Relaxed point defects in Ca2SbScO6 (P21/c)

Each is one defect in a periodic cell, named by the atoms that it adds and removes. Nearby atoms may have rearranged, and its site needn't be the most stable one. Unless it was free, the lattice is the bulk crystal's, which may come from another functional.

Sc in place of one Sb atom (Ca16O48Sb7Sc9, charge -2), loosely relaxed in r2SCAN:
80
Lattice="-10.9808 0 0.0004 -5.4905 5.6433 -7.853 -5.4905 -5.6433 -7.853" pbc="T T T"
Ca -19.356 -0.304 -13.805
Ca -13.727 -0.277 -13.782
O -17.03 0.188 -13.805
O -11.511 0.193 -13.698
O -15.318 -1.704 -12.17
O -9.824 -1.711 -12.17
O -14.78 1.184 -12.202
O -9.276 1.187 -12.197
Sc -16.475 -0.003 -11.785
Sc -10.99 0.01 -11.791
O -17.61 1.721 -11.371
O -18.146 -1.201 -11.346
O -12.662 -1.204 -11.337
O -12.145 1.713 -11.337
O -14.252 -3.012 -9.883
O -8.793 -2.997 -9.885
O -14.274 2.637 -9.885
O -8.794 2.602 -9.888
Ca -16.54 -2.575 -9.783
Ca -11.063 -2.518 -9.821
O -15.948 -0.201 -9.757
Ca -13.656 0.292 -9.801
Ca -8.167 0.291 -9.817
Ca -11.061 3.117 -9.807
O -10.435 -0.194 -9.745
Ca -16.554 3.183 -9.744
O -12.003 -3.996 -8.264
O -6.616 -3.929 -8.26
O -12.031 1.626 -8.276
O -6.542 1.633 -8.251
O -12.567 4.533 -8.252
O -7.17 4.474 -8.255
O -12.571 -1.106 -8.248
O -7.112 -1.073 -8.218
Sc -8.22 -2.822 -7.857
Sb -10.98 -0.001 -7.854
Sb -5.489 -0.001 -7.852
Sc -8.238 2.844 -7.867
Sc -13.721 -2.844 -7.838
Sc -13.74 2.82 -7.847
O -14.783 -4.481 -7.461
O -9.389 -4.535 -7.45
O -15.419 -1.636 -7.453
O -14.848 1.07 -7.486
O -9.388 1.104 -7.46
O -9.93 -1.627 -7.431
O -15.343 3.927 -7.443
O -9.954 3.996 -7.438
Ca -5.41 -3.183 -5.958
O -11.524 0.194 -5.962
Ca -10.899 -3.118 -5.899
Ca -13.793 -0.293 -5.884
Ca -8.304 -0.293 -5.905
O -6.012 0.199 -5.947
Ca -10.897 2.517 -5.883
Ca -5.419 2.573 -5.92
O -13.167 -2.605 -5.818
O -7.686 -2.637 -5.819
O -13.167 2.996 -5.819
O -7.708 3.012 -5.822
O -9.815 -1.712 -4.37
O -9.3 1.207 -4.372
O -3.815 1.2 -4.358
O -4.351 -1.723 -4.333
Sb -8.235 -2.822 -3.926
Sb -2.745 -2.823 -3.926
Sc -10.969 -0.01 -3.915
Sc -5.486 0.002 -3.919
Sb -8.234 2.821 -3.925
Sb -2.744 2.821 -3.926
O -12.686 -1.186 -3.513
O -7.182 -1.183 -3.5
O -12.136 1.71 -3.535
O -6.64 1.706 -3.536
O -10.449 -0.194 -2.008
O -4.929 -0.19 -1.9
Ca -8.235 0.278 -1.912
Ca -2.604 0.303 -1.901
Sb -5.487 0.001 0.001
Sc 0 0 0.001

Sc in place of one Sb atom (Ca16O48Sb7Sc9, charge -1, atomic moments summing to 0.8 μB), loosely relaxed in r2SCAN:
80
Lattice="-10.9808 0 0.0004 -5.4905 5.6433 -7.853 -5.4905 -5.6433 -7.853" pbc="T T T"
Ca -19.33 -0.288 -13.797
Ca -13.754 -0.287 -13.777
O -17.016 0.186 -13.805
O -11.511 0.191 -13.706
O -15.314 -1.7 -12.168
O -9.826 -1.707 -12.178
O -14.784 1.19 -12.201
O -9.285 1.187 -12.191
Sc -16.474 -0.002 -11.785
Sc -10.981 0.007 -11.757
O -18.144 -1.204 -11.352
O -17.614 1.717 -11.38
O -12.655 -1.207 -11.339
O -12.148 1.702 -11.347
O -14.256 -3.011 -9.883
O -8.782 -2.998 -9.881
O -14.277 2.643 -9.882
O -8.785 2.607 -9.888
Ca -16.539 -2.549 -9.79
Ca -11.064 -2.53 -9.823
O -15.955 -0.194 -9.758
Ca -13.663 0.286 -9.804
Ca -8.156 0.291 -9.819
Ca -11.053 3.119 -9.817
Ca -16.574 3.157 -9.763
O -10.425 -0.205 -9.74
O -12.008 -4.001 -8.263
O -12.028 1.622 -8.291
O -7.161 4.477 -8.252
O -6.622 -3.949 -8.249
O -12.567 -1.11 -8.25
O -7.11 -1.08 -8.216
O -6.542 1.632 -8.246
O -12.571 4.528 -8.247
Sc -8.247 -2.801 -7.853
Sb -10.98 0 -7.853
Sb -5.489 -0.001 -7.852
Sc -13.714 2.799 -7.851
Sc -8.241 2.837 -7.865
Sc -13.719 -2.838 -7.839
O -14.795 -4.482 -7.459
O -9.388 -4.53 -7.455
O -15.418 -1.635 -7.459
O -14.849 1.078 -7.488
O -9.393 1.108 -7.458
O -15.339 3.947 -7.455
O -9.933 -1.623 -7.415
O -9.949 4.001 -7.441
O -11.535 0.204 -5.966
Ca -5.386 -3.158 -5.941
Ca -10.909 -3.12 -5.888
Ca -13.805 -0.292 -5.884
Ca -8.297 -0.286 -5.9
O -6.005 0.192 -5.946
Ca -10.896 2.53 -5.882
Ca -5.42 2.547 -5.913
O -13.176 -2.609 -5.818
O -7.683 -2.644 -5.822
O -13.177 2.997 -5.823
O -7.703 3.011 -5.824
O -9.812 -1.703 -4.359
O -9.307 1.208 -4.369
O -3.816 1.203 -4.351
O -4.347 -1.718 -4.324
Sb -8.235 -2.821 -3.925
Sb -2.745 -2.822 -3.926
Sc -10.979 -0.008 -3.947
Sc -5.487 0.001 -3.919
Sb -8.234 2.821 -3.927
Sb -2.744 2.821 -3.926
O -12.677 -1.187 -3.516
O -7.176 -1.189 -3.502
O -12.134 1.706 -3.526
O -6.645 1.701 -3.539
O -10.449 -0.192 -2.001
O -4.943 -0.187 -1.899
Ca -8.208 0.287 -1.922
Ca -2.63 0.287 -1.909
Sc -10.979 -0.001 0
Sb -5.489 0 0.001

Sb in place of one O atom (Ca16O47Sb9Sc8, charge +1), loosely relaxed in r2SCAN:
80
Lattice="-10.9808 0 0.0004 -5.4905 5.6433 -7.853 -5.4905 -5.6433 -7.853" pbc="T T T"
Ca -19.359 -0.284 -13.798
O -17.035 0.187 -13.827
Ca -14.771 -0.355 -13.738
Sb -12.161 -0.171 -13.624
O -9.303 1.222 -12.231
O -15.37 -1.726 -12.075
O -9.787 -1.686 -12.13
O -14.911 1.26 -12.135
Sb -19.193 -2.806 -11.766
Sb -13.676 2.782 -11.788
Sb -13.685 -2.743 -11.729
Sc -16.584 0.06 -11.663
Sc -10.759 0.062 -11.437
O -18.151 -1.178 -11.304
O -17.662 1.722 -11.331
O -12.077 1.678 -11.31
O -12.572 -1.245 -11.095
O -14.282 -3.02 -9.872
O -8.74 -3.015 -9.876
Ca -16.541 -2.518 -9.858
O -14.159 2.609 -9.88
O -8.843 2.587 -9.897
Ca -11.013 -2.594 -9.783
Ca -16.434 3.038 -9.828
Ca -11.098 3.151 -9.776
O -15.966 -0.139 -9.732
Ca -13.64 0.27 -9.715
Ca -8.058 0.297 -9.662
O -10.264 -0.294 -9.582
O -7.034 4.378 -8.649
O -6.583 -4.04 -8.474
O -12.151 -4.026 -8.349
O -12.65 4.552 -8.297
O -7.04 -1.151 -8.174
O -12.498 -1.14 -8.162
O -11.993 1.587 -8.233
O -6.562 1.622 -8.229
Sc -13.737 -2.818 -7.869
Sc -13.702 2.807 -7.861
Sc -8.219 2.889 -7.94
Sc -8.203 -2.886 -7.844
Sb -10.909 -0.019 -7.766
Sb -5.474 0.007 -7.824
O -15.382 3.942 -7.559
O -10.035 3.984 -7.561
O -14.942 -4.493 -7.471
O -9.544 -4.464 -7.546
O -14.852 1.108 -7.463
O -15.357 -1.585 -7.44
O -9.33 1.155 -7.396
O -9.83 -1.624 -7.315
Ca -10.934 -3.048 -5.857
Ca -5.289 -3 -5.896
Ca -13.749 -0.296 -5.881
Ca -8.26 -0.343 -5.882
O -11.484 0.186 -5.913
O -5.996 0.202 -5.942
Ca -10.95 2.483 -5.87
Ca -5.289 2.496 -5.875
O -13.232 -2.686 -5.831
O -7.598 -2.725 -5.819
O -13.206 3.043 -5.828
O -7.531 3.449 -5.823
O -9.217 1.284 -4.43
O -9.742 -1.683 -4.337
O -4.305 -1.664 -4.316
O -3.783 1.206 -4.342
Sc -10.933 -0.002 -3.956
Sc -5.478 0.01 -3.954
Sb -2.745 -2.803 -3.914
O -12.634 -1.177 -3.619
O -7.124 -1.216 -3.561
O -12.091 1.724 -3.604
O -6.623 1.737 -3.61
Ca -8.116 0.311 -2.083
Ca -2.704 0.291 -2.064
O -10.318 -0.209 -2.019
O -5.01 -0.145 -1.953
Sb -10.972 -0.036 -0.22
Sb -5.612 0.035 -0.1

Sb in place of one O atom (Ca16O47Sb9Sc8, charge +3), relaxed in r2SCAN:
80
Lattice="-10.9808 0 0.0004 -5.4905 5.6433 -7.853 -5.4905 -5.6433 -7.853" pbc="T T T"
Sb -11.625 -1.004 -14.199
O -16.876 0.207 -13.781
Ca -19.167 -0.26 -13.69
Ca -14.332 -0.247 -13.695
O -9.381 1.242 -12.277
O -15.303 -1.691 -12.15
O -9.896 -1.711 -12.21
O -14.872 1.235 -12.102
Sb -13.692 -2.811 -11.761
Sb -8.255 -2.816 -11.773
Sb -13.762 2.817 -11.764
Sb -8.22 2.827 -11.754
Sc -16.535 0.082 -11.725
Sc -10.929 0.054 -11.561
O -18.195 -1.153 -11.425
O -12.154 1.678 -11.441
O -12.635 -1.197 -11.309
O -17.672 1.692 -11.323
Ca -16.493 -2.387 -10.064
O -14.243 -3.031 -9.886
O -8.829 -2.969 -9.912
O -8.786 2.606 -9.861
Ca -11.066 -2.525 -9.826
O -15.985 -0.144 -9.758
Ca -13.7 0.292 -9.789
Ca -8.113 0.283 -9.758
O -14.257 2.663 -9.844
Ca -11.093 3.068 -9.765
O -10.392 -0.14 -9.699
Ca -16.559 3.109 -9.719
O -6.58 -3.757 -8.653
O -11.962 -3.97 -8.271
O -12.542 -1.091 -8.27
Sb -16.234 -5.045 -8.201
O -7.138 -1.089 -8.2
O -12.079 1.62 -8.234
O -6.578 1.581 -8.163
O -12.63 4.535 -8.166
O -7.222 4.54 -8.031
Sc -8.284 -2.777 -7.901
Sc -13.645 -2.748 -7.865
Sb -5.499 -0.076 -7.857
Sc -8.33 2.757 -7.871
Sb -10.99 0.013 -7.815
Sc -13.746 2.783 -7.816
O -14.475 -4.578 -7.605
O -9.371 -4.547 -7.57
O -15.426 -1.727 -7.515
O -9.919 -1.605 -7.448
O -14.865 1.005 -7.45
O -9.426 1.125 -7.399
O -9.989 3.984 -7.418
O -15.629 3.726 -7.247
Ca -10.899 -3.043 -5.91
Ca -8.305 -0.324 -5.903
O -5.952 -0.094 -5.91
O -11.531 0.156 -5.936
O -7.763 -2.758 -5.847
O -13.173 -2.615 -5.796
Ca -13.773 -0.308 -5.843
Ca -5.233 2.056 -5.753
Ca -10.974 2.52 -5.844
O -13.26 2.994 -5.823
O -7.531 3.071 -5.845
Ca -5.484 -2.782 -5.723
O -9.793 -1.663 -4.352
O -9.269 1.255 -4.421
O -3.773 1.132 -4.259
O -4.262 -1.658 -4.236
Sc -10.973 0.005 -3.974
Sc -5.479 -0.066 -3.841
O -12.113 1.741 -3.625
O -6.615 1.678 -3.591
O -7.123 -1.267 -3.536
O -12.606 -1.219 -3.414
O -10.288 -0.206 -2.005
Ca -8.008 0.299 -1.998
Ca -2.737 0.289 -1.953
O -5.014 -0.252 -1.886
Sb -5.524 0.004 -0.018

Sb in place of one O atom (Ca16O47Sb9Sc8, charge +5), loosely relaxed in r2SCAN:
80
Lattice="-10.9808 0 0.0004 -5.4905 5.6433 -7.853 -5.4905 -5.6433 -7.853" pbc="T T T"
Ca -13.753 -0.245 -13.762
O -11.442 0.162 -13.812
O -17.203 0.341 -13.816
Ca -19.534 -0.73 -13.743
O -9.122 1.306 -12.555
O -15.349 -1.623 -12.182
O -9.836 -1.678 -12.12
O -14.806 1.238 -12.145
Sb -13.755 -2.76 -11.862
Sc -16.527 0.056 -11.893
Sc -10.971 0.026 -11.819
Sb -8.288 -2.842 -11.738
O -12.664 -1.142 -11.496
O -12.086 1.792 -11.519
O -18.133 -1.218 -11.42
O -17.635 1.721 -11.358
Ca -13.486 0.487 -10.073
Ca -16.752 -2.647 -10.007
O -14.338 -2.961 -9.904
O -8.865 2.626 -9.929
O -14.247 2.653 -9.878
Ca -16.526 3.222 -9.886
O -8.689 -2.954 -9.838
Ca -11.033 -2.557 -9.805
O -10.491 -0.105 -9.832
Ca -8.206 0.293 -9.837
Ca -11.11 3.144 -9.808
O -15.541 -0.59 -9.413
O -12.592 -1.075 -8.541
O -6.56 1.701 -8.449
Sb -14.306 -1.893 -8.298
O -6.932 -1.129 -8.3
O -12.071 1.626 -8.303
O -12.077 -3.99 -8.219
O -6.479 -3.936 -8.171
O -7.137 4.588 -8.24
O -12.617 4.532 -8.124
Sc -8.211 -2.796 -7.857
Sb -10.937 0.07 -7.918
Sc -13.762 2.76 -7.889
Sc -8.284 2.89 -7.902
Sb -5.602 0.197 -7.839
O -9.922 -1.583 -7.595
O -9.333 1.138 -7.559
O -14.833 -4.637 -7.519
O -15.483 3.93 -7.471
O -9.426 -4.489 -7.445
O -14.836 0.925 -7.399
O -9.941 4.06 -7.397
Sc -13.247 -4.021 -6.576
O -11.391 0.179 -6.014
O -6.082 0.198 -5.974
Ca -10.621 -2.933 -5.893
Ca -10.941 2.55 -5.896
O -7.755 2.999 -5.898
Ca -5.559 -3.118 -5.817
O -7.832 -2.561 -5.841
O -12.957 -2.311 -5.753
Ca -8.391 -0.173 -5.848
Ca -5.506 2.591 -5.759
O -13.305 2.797 -5.82
Ca -13.632 0.006 -5.57
O -4.304 -1.634 -4.434
O -9.384 1.305 -4.32
O -9.823 -1.63 -4.245
O -3.967 1.27 -4.211
Sb -8.241 -2.739 -3.921
Sb -2.729 -2.717 -3.888
Sc -10.957 0.034 -3.9
Sc -5.545 0.008 -3.908
O -12.251 1.609 -3.629
O -7.187 -1.155 -3.482
O -6.722 1.755 -3.549
O -12.669 -1.124 -3.426
O -5.022 -0.168 -1.899
O -10.467 -0.108 -1.901
Ca -2.739 0.299 -1.927
Ca -8.176 0.356 -1.894
Sb -5.491 0.001 -0.009
Sb -0.027 -0.012 -0.018

Sb in place of one O atom (Ca16O47Sb9Sc8, charge +7), loosely relaxed in r2SCAN:
80
Lattice="-10.9808 0 0.0004 -5.4905 5.6433 -7.853 -5.4905 -5.6433 -7.853" pbc="T T T"
Sb -16.47 0.006 -15.671
O -11.379 0.061 -13.796
O -17.241 0.275 -13.83
Ca -19.463 -0.746 -13.731
Ca -13.716 -0.247 -13.736
O -9.14 1.379 -12.619
O -15.354 -1.611 -12.195
O -14.796 1.255 -12.102
O -9.758 -1.611 -12.035
Sc -16.517 0.039 -11.927
O -17.616 1.977 -11.86
Sb -13.774 -2.728 -11.815
Sc -10.922 0.06 -11.803
Sb -8.246 -2.818 -11.71
Sb -8.35 2.894 -11.587
O -12.657 -1.122 -11.507
O -12.053 1.83 -11.519
O -18.093 -1.191 -11.395
Ca -13.373 0.572 -10.141
Ca -16.739 -2.739 -9.955
Ca -16.486 3.203 -9.986
O -14.212 2.669 -9.866
O -14.357 -2.914 -9.773
O -8.563 -2.903 -9.792
Ca -10.946 -2.606 -9.76
O -10.481 -0.061 -9.817
O -8.861 2.45 -9.831
Ca -11.093 3.194 -9.778
Ca -8.24 0.058 -9.672
O -15.663 -0.619 -9.514
O -6.542 1.623 -8.653
O -12.432 -1.095 -8.61
Sb -14.23 -1.514 -8.466
O -12.023 1.632 -8.261
O -7.119 4.525 -8.267
O -12.585 4.494 -8.161
O -6.42 -4.001 -8.094
O -12.042 -3.936 -8.1
O -6.845 -1.201 -8.131
Sb -10.885 0.072 -7.888
Sc -13.689 2.795 -7.9
Sc -8.265 2.87 -7.85
Sb -16.469 5.537 -7.859
Sc -8.168 -2.846 -7.796
Sb -5.61 0.226 -7.829
O -9.858 -1.588 -7.618
O -14.622 0.449 -7.599
O -14.719 -4.837 -7.525
O -9.295 1.11 -7.452
O -15.479 3.808 -7.462
O -9.396 -4.508 -7.404
O -9.931 4.038 -7.435
O -14.394 -2.129 -6.69
Sc -13.348 -3.911 -6.59
O -11.459 0.049 -6.012
O -5.975 0.406 -5.965
Ca -10.541 -2.987 -5.888
Ca -10.927 2.536 -5.906
O -7.781 2.981 -5.86
Ca -5.539 -3.101 -5.845
O -7.819 -2.553 -5.811
Ca -8.313 -0.151 -5.762
O -13.331 2.732 -5.814
Ca -5.545 2.756 -5.604
Ca -13.697 0.069 -5.487
O -4.401 -1.662 -4.221
O -9.814 -1.625 -4.24
O -9.399 1.324 -4.238
O -3.99 1.336 -4.117
Sb -8.216 -2.703 -3.908
Sc -10.951 0.027 -3.921
Sc -5.563 0.075 -3.836
O -12.773 -1.125 -3.585
O -12.248 1.588 -3.637
O -7.209 -1.085 -3.502
O -6.755 1.791 -3.476
O -10.493 -0.146 -1.906
O -5.027 -0.083 -1.857
Ca -2.718 0.307 -1.897
Ca -8.186 0.374 -1.858

Sb in place of one O atom (Ca16O47Sb9Sc8, charge -1), loosely relaxed in r2SCAN:
80
Lattice="-10.9808 0 0.0004 -5.4905 5.6433 -7.853 -5.4905 -5.6433 -7.853" pbc="T T T"
Ca -13.951 -0.327 -13.795
O -16.87 0.103 -13.82
O -11.756 0.129 -13.733
Ca -18.956 -0.168 -12.869
O -15.313 -1.729 -12.225
O -14.798 1.213 -12.161
O -9.795 -1.645 -12.059
O -9.471 1.323 -12.114
Sc -11.087 0.029 -11.813
Sc -16.328 -0.026 -11.72
O -17.744 1.559 -11.514
O -12.189 1.733 -11.35
O -12.686 -1.192 -11.302
O -18.042 -1.295 -11.182
O -14.259 -3.003 -9.924
O -8.786 -3.021 -9.879
Ca -11.021 -2.461 -9.857
O -8.706 2.654 -9.899
O -14.274 2.791 -9.912
Ca -16.594 3.045 -9.881
Ca -16.539 -2.597 -9.759
O -15.862 -0.187 -9.763
O -10.471 -0.088 -9.766
Ca -10.998 3.073 -9.832
Ca -8.181 0.278 -9.697
Ca -13.611 0.478 -9.724
O -12.358 4.433 -8.551
O -6.641 1.522 -8.378
O -6.637 -4.03 -8.291
O -12.542 -1.009 -8.286
O -11.843 -3.871 -8.222
O -7.034 -1.145 -8.209
O -12.052 1.714 -8.22
O -7.355 4.591 -8.238
Sc -13.636 -2.629 -7.963
Sc -8.247 -2.841 -7.864
Sb -16.434 0.024 -7.869
Sb -10.975 0.082 -7.865
Sc -8.245 2.812 -7.861
Sc -13.856 3.132 -7.835
Sb -5.708 5.485 -7.85
O -15.898 3.586 -7.681
O -9.365 -4.532 -7.484
O -15.395 -1.637 -7.473
O -9.902 -1.559 -7.48
O -14.809 1.109 -7.548
O -9.366 1.132 -7.467
O -9.914 3.994 -7.488
Sb -14.356 -5.06 -7.416
Ca -10.913 -3.135 -5.99
O -11.528 0.244 -5.98
O -5.979 0.241 -5.98
Ca -10.986 2.597 -5.964
Ca -5.455 -3.117 -5.916
O -7.735 -2.666 -5.86
Ca -8.265 -0.292 -5.94
Ca -13.795 -0.229 -5.925
O -13.142 -2.514 -5.84
Ca -5.42 2.546 -5.774
O -7.694 2.998 -5.84
O -13.248 3.133 -5.795
O -9.834 -1.7 -4.39
O -4.346 -1.659 -4.382
O -3.808 1.227 -4.382
O -9.272 1.169 -4.342
Sb -8.246 -2.797 -3.963
Sb -2.778 -2.775 -3.969
Sc -11.013 -0.019 -3.983
Sc -5.464 0.008 -3.936
Sb -8.228 2.835 -3.947
Sb -2.737 2.801 -3.896
O -7.145 -1.175 -3.699
O -12.684 -1.203 -3.551
O -12.141 1.69 -3.57
O -6.62 1.729 -3.568
Ca -8.297 0.2 -2.309
O -10.691 -0.27 -2.017
O -4.866 -0.139 -1.974
Ca -2.635 0.315 -2.016
Sb -5.466 0.008 -0.082

Sb in place of one O atom (Ca16O47Sb9Sc8, charge -3), loosely relaxed in r2SCAN:
80
Lattice="-10.9808 0 0.0004 -5.4905 5.6433 -7.853 -5.4905 -5.6433 -7.853" pbc="T T T"
O -16.979 0.194 -13.843
Ca -19.308 -0.286 -13.735
Ca -13.785 -0.279 -13.733
O -11.695 0.344 -13.506
O -15.315 -1.731 -12.162
O -9.855 -1.679 -12.211
O -14.821 1.162 -12.165
O -9.297 1.257 -12.14
Sc -16.494 0.021 -11.8
Sc -11.044 -0.056 -11.731
Sb -13.822 2.796 -11.701
O -18.172 -1.191 -11.426
O -12.674 -1.208 -11.285
O -17.606 1.707 -11.33
O -12.271 1.65 -11.113
Ca -16.437 -2.628 -10.169
O -8.86 -2.954 -9.978
O -14.135 -3.085 -9.938
Ca -11.023 -2.442 -9.881
Ca -8.186 0.364 -9.934
O -8.718 2.689 -9.88
O -16.064 -0.099 -9.828
O -14.369 2.675 -9.844
O -10.411 -0.119 -9.741
Ca -13.759 0.253 -9.704
Ca -11.015 3.084 -9.676
Ca -16.582 3.273 -9.725
O -6.844 -4.013 -8.825
O -11.636 -3.917 -8.328
O -12.525 -1.092 -8.268
O -12.434 4.453 -8.307
O -7.457 -0.796 -8.193
O -12.062 1.623 -8.205
O -6.513 1.781 -8.234
O -7.099 4.569 -8.236
Sb -16.435 -5.383 -7.879
Sc -8.103 -2.789 -7.949
Sb -10.952 0.015 -7.855
Sb -5.642 0.091 -7.865
Sc -8.201 2.899 -7.855
Sc -13.345 -3.002 -7.83
Sc -13.774 2.861 -7.848
O -14.094 -4.773 -7.685
O -9.269 -4.582 -7.464
O -9.916 -1.616 -7.464
O -14.86 1.113 -7.499
O -15.383 3.972 -7.473
Sb -15.794 -2.254 -7.433
O -9.426 1.215 -7.445
O -9.895 3.999 -7.424
Ca -10.684 -3.15 -5.96
Ca -8.356 -0.321 -5.972
O -11.476 0.172 -5.966
Ca -5.407 2.594 -5.968
Ca -13.748 -0.286 -5.943
O -6.167 0.381 -5.887
Ca -10.934 2.519 -5.922
O -13.211 3.055 -5.859
O -7.866 -2.707 -5.779
O -12.934 -2.615 -5.78
O -7.662 3.076 -5.816
Ca -5.711 -3.1 -5.047
O -9.273 1.205 -4.412
O -3.817 1.213 -4.429
O -9.85 -1.706 -4.307
O -4.196 -1.597 -4.251
Sc -5.479 0.053 -3.963
Sb -13.755 2.829 -3.977
Sb -13.633 -2.784 -3.943
Sc -10.957 0.005 -3.947
Sb -8.182 2.799 -3.947
O -12.148 1.71 -3.755
O -7.076 -1.316 -3.563
O -12.589 -1.179 -3.478
O -6.571 1.722 -3.532
O -10.377 -0.137 -2.024
Ca -8.129 0.222 -1.961
Ca -2.711 0.245 -2.011
O -4.941 -0.238 -1.936
Sb -5.404 -0.008 -0.024

Sb in place of one O atom (Ca16O47Sb9Sc8, charge +2, atomic moments summing to 0.7 μB), loosely relaxed in r2SCAN:
80
Lattice="-10.9808 0 0.0004 -5.4905 5.6433 -7.853 -5.4905 -5.6433 -7.853" pbc="T T T"
Ca -19.312 -0.292 -13.777
O -17.041 0.195 -13.839
Ca -14.842 -0.374 -13.738
Sb -12.25 -0.216 -13.579
O -9.808 -1.668 -12.159
O -9.3 1.235 -12.25
O -15.384 -1.74 -12.071
O -14.914 1.247 -12.136
Sb -19.198 -2.807 -11.77
Sb -13.69 2.777 -11.795
Sb -13.703 -2.758 -11.745
Sc -16.593 0.063 -11.65
Sc -10.712 0.075 -11.424
O -12.071 1.649 -11.387
O -18.174 -1.169 -11.323
O -17.664 1.724 -11.328
O -12.553 -1.196 -11.245
O -14.255 -2.976 -9.876
O -8.725 -3.013 -9.875
O -14.154 2.592 -9.889
O -8.823 2.607 -9.892
Ca -11.007 -2.598 -9.803
Ca -16.546 -2.531 -9.837
Ca -16.444 3.048 -9.815
Ca -11.094 3.149 -9.802
O -15.979 -0.145 -9.733
Ca -13.657 0.256 -9.746
Ca -8.033 0.304 -9.651
O -10.241 -0.281 -9.597
O -7.023 4.445 -8.48
O -12.139 -4.017 -8.362
O -6.552 -4.062 -8.339
O -11.991 1.581 -8.259
O -12.656 4.554 -8.314
O -7.032 -1.162 -8.174
O -12.482 -1.143 -8.224
O -6.561 1.629 -8.219
Sc -13.713 -2.801 -7.863
Sc -13.684 2.798 -7.869
Sc -8.242 2.872 -7.928
Sc -8.22 -2.872 -7.835
Sb -10.914 -0.02 -7.774
Sb -5.472 0.004 -7.825
O -9.526 -4.488 -7.558
O -10.053 3.973 -7.571
O -14.855 1.114 -7.472
O -15.37 3.949 -7.547
O -14.904 -4.492 -7.443
O -15.344 -1.582 -7.448
O -9.335 1.149 -7.395
O -9.837 -1.622 -7.329
Ca -10.924 -3.049 -5.858
Ca -5.315 -2.972 -5.906
Ca -13.767 -0.278 -5.877
Ca -8.265 -0.346 -5.877
O -11.498 0.175 -5.92
O -5.995 0.187 -5.944
Ca -10.961 2.466 -5.866
Ca -5.286 2.47 -5.896
O -7.629 -2.733 -5.825
O -13.205 -2.649 -5.825
O -13.208 3.028 -5.831
O -7.554 3.423 -5.833
O -9.229 1.271 -4.424
O -9.754 -1.684 -4.326
O -4.299 -1.66 -4.319
O -3.801 1.221 -4.346
Sc -10.947 -0.008 -3.953
Sc -5.477 0.007 -3.958
Sb -2.738 -2.79 -3.916
O -12.627 -1.18 -3.551
O -7.121 -1.232 -3.569
O -12.101 1.719 -3.582
O -6.633 1.745 -3.619
Ca -8.106 0.315 -2.103
O -10.321 -0.193 -2.004
O -5.006 -0.148 -1.965
Ca -2.698 0.291 -2.015
Sb -10.89 -0.031 -0.182
Sb -5.618 0.035 -0.121

Sb in place of one O atom (Ca16O47Sb9Sc8, charge +4, atomic moments summing to 0.7 μB), loosely relaxed in r2SCAN:
80
Lattice="-10.9808 0 0.0004 -5.4905 5.6433 -7.853 -5.4905 -5.6433 -7.853" pbc="T T T"
Ca -13.76 -0.262 -13.762
O -11.463 0.185 -13.813
O -17.201 0.387 -13.815
Ca -19.497 -0.699 -13.726
O -9.12 1.316 -12.559
O -15.347 -1.626 -12.235
O -14.792 1.244 -12.154
O -9.849 -1.686 -12.145
Sc -16.504 0.053 -11.853
Sc -10.977 0.018 -11.825
O -12.673 -1.141 -11.48
O -12.078 1.797 -11.519
O -18.146 -1.216 -11.428
O -17.628 1.704 -11.309
Ca -13.504 0.5 -10.071
Ca -16.773 -2.618 -10.012
O -14.391 -2.954 -9.929
O -8.72 -2.972 -9.851
O -8.847 2.618 -9.916
O -14.241 2.671 -9.882
Ca -11.054 -2.534 -9.813
O -10.491 -0.105 -9.833
Ca -8.186 0.299 -9.819
Ca -11.09 3.145 -9.809
Ca -16.527 3.182 -9.83
O -15.567 -0.523 -9.561
O -12.637 -1.025 -8.519
O -6.536 1.634 -8.361
O -12.042 -4.005 -8.266
Sb -14.352 -1.913 -8.267
O -7.019 -1.126 -8.332
O -12.058 1.65 -8.298
O -6.479 -3.935 -8.188
O -7.132 4.574 -8.233
O -12.607 4.547 -8.118
Sc -8.217 -2.785 -7.87
Sb -10.958 0.067 -7.92
Sc -13.76 2.774 -7.885
Sc -8.257 2.857 -7.889
Sb -5.546 0.079 -7.804
O -9.955 -1.595 -7.595
O -14.837 -4.669 -7.516
O -9.353 1.136 -7.55
O -15.477 3.947 -7.466
O -9.406 -4.502 -7.44
O -14.853 1.044 -7.381
O -9.927 4.049 -7.403
Sc -13.248 -3.955 -6.661
O -11.409 0.182 -6.012
Ca -10.609 -2.961 -5.88
Ca -8.395 -0.176 -5.865
O -6.114 0.205 -5.931
Ca -10.936 2.541 -5.915
O -7.733 2.999 -5.889
Ca -5.547 -3.106 -5.812
O -7.823 -2.554 -5.844
Ca -5.477 2.545 -5.835
O -13.281 2.819 -5.817
O -12.917 -2.311 -5.705
Ca -13.65 -0.01 -5.608
O -4.294 -1.638 -4.412
O -9.815 -1.626 -4.257
O -9.384 1.295 -4.339
O -3.957 1.257 -4.235
Sb -8.269 2.879 -4.008
Sb -13.691 -2.728 -3.881
Sb -8.233 -2.732 -3.92
Sc -10.964 0.024 -3.895
Sc -5.548 0.015 -3.907
Sb -2.809 2.799 -3.897
O -12.255 1.611 -3.616
O -7.179 -1.157 -3.464
O -6.733 1.751 -3.516
O -12.658 -1.134 -3.393
O -5.003 -0.183 -1.895
O -10.467 -0.129 -1.899
Ca -2.736 0.294 -1.925
Ca -8.179 0.361 -1.893
Sb -5.477 -0.003 -0.003
Sb -0.029 -0.012 -0.015
